Relaxed point defects in Al2BeO4 (Pnma)

Each is one defect in a periodic cell, named by the atoms that it adds and removes. Nearby atoms may have rearranged, and its site needn't be the most stable one. Unless it was free, the lattice is the bulk crystal's, which may come from another functional.

One O vacancy (Al32Be16O63), relaxed in r2SCAN:
111
Lattice="0 -5.4732 -8.8448 0 5.4732 -8.8448 9.4035 16.4196 0" pbc="T T T"
Al 0.002 0.003 -17.675
O 8.554 15.048 -16.75
O 4.072 6.842 -16.625
O 6.238 11.032 -16.616
O 1.526 2.64 -16.52
Be 0.85 1.368 -15.677
Al 2.139 4.105 -15.502
Al 4.701 8.21 -15.48
Al 7.268 12.315 -15.457
Be 8.529 15.046 -15.186
O 7.871 13.767 -14.404
O 3.165 5.386 -14.343
O 5.328 9.579 -14.332
Al 0 -2.73 -13.264
Al 0.017 0.039 -13.319
Al 0.017 2.697 -13.319
Al 2.56 6.842 -13.29
Al 6.847 9.574 -13.242
Be 5.568 6.842 -12.97
Be 5.579 12.315 -12.97
O 8.565 15.067 -12.335
O 1.539 0.096 -12.158
O 1.539 2.641 -12.158
O 4.071 6.842 -12.2
O 6.234 8.122 -12.192
O 6.241 11.031 -12.191
O 6.241 13.599 -12.191
O 1.535 5.559 -12.129
O 8.779 12.315 -12.119
O 8.778 17.788 -12.134
O 3.851 4.106 -11.998
O 3.851 9.577 -11.998
Be 0.863 1.368 -11.369
Al 2.139 4.107 -11.081
Al 4.699 5.475 -11.053
Al 4.699 8.208 -11.053
Al 4.705 10.946 -11.057
Al 7.269 12.315 -11.03
Be 8.54 15.054 -10.768
O 5.55 6.842 -10.112
O 5.552 12.315 -10.114
O 0.632 -1.369 -9.99
O 0.632 4.105 -9.99
O 7.873 10.86 -9.98
O 7.873 13.77 -9.98
O 7.871 16.335 -9.986
O 3.166 2.822 -9.926
O 3.163 5.388 -9.912
O 3.163 8.295 -9.912
O 5.328 9.578 -9.912
O 0.85 1.368 -9.799
Be 3.83 4.105 -9.142
Be 3.83 9.578 -9.142
Al 0.001 0.001 -8.851
Al 2.562 1.368 -8.872
Al 0.001 2.736 -8.851
Al 0.002 -2.74 -8.831
Al 2.555 6.842 -8.845
Al 6.842 9.579 -8.826
Al 6.842 15.051 -8.826
Be 5.572 6.842 -8.548
Be 5.569 12.315 -8.549
O 8.554 15.054 -7.905
O 4.076 6.842 -7.775
O 6.238 8.124 -7.771
O 6.233 11.032 -7.773
O 6.233 13.598 -7.773
O 1.536 0.086 -7.713
O 1.536 2.65 -7.713
O 1.526 5.57 -7.675
O 8.774 12.315 -7.682
O 8.777 17.788 -7.704
O 3.851 4.106 -7.576
O 3.851 9.577 -7.576
Be 0.87 1.368 -6.932
Al 2.139 4.105 -6.657
Al 4.705 5.473 -6.633
Al 4.705 8.21 -6.633
Al 4.701 10.946 -6.635
Al 7.26 12.315 -6.612
Be 8.529 15.057 -6.341
O 5.554 6.842 -5.69
O 5.547 12.315 -5.691
O 0.627 -1.37 -5.577
O 0.627 4.107 -5.577
O 7.857 10.855 -5.569
O 7.857 13.775 -5.569
O 7.871 16.336 -5.559
O 3.165 2.824 -5.498
O 3.167 5.391 -5.497
O 3.167 8.292 -5.497
O 5.328 9.578 -5.487
O 0.849 1.368 -5.364
Be 3.833 4.104 -4.718
Be 3.833 9.579 -4.718
Al 0 -0.007 -4.419
Al 2.569 6.842 -4.441
Al 6.847 9.582 -4.397
O 8.565 15.036 -3.49
O 4.08 6.842 -3.357
O 1.535 2.651 -3.284
O 6.234 11.034 -3.347
Be 0.87 1.368 -2.502
Al 2.139 4.103 -2.236
Al 4.705 8.21 -2.212
Al 7.263 12.315 -2.194
Be 8.54 15.049 -1.923
O 3.166 5.388 -1.081
O 5.328 9.579 -1.067
O 7.871 13.768 -1.141
O 0.85 1.368 -0.931
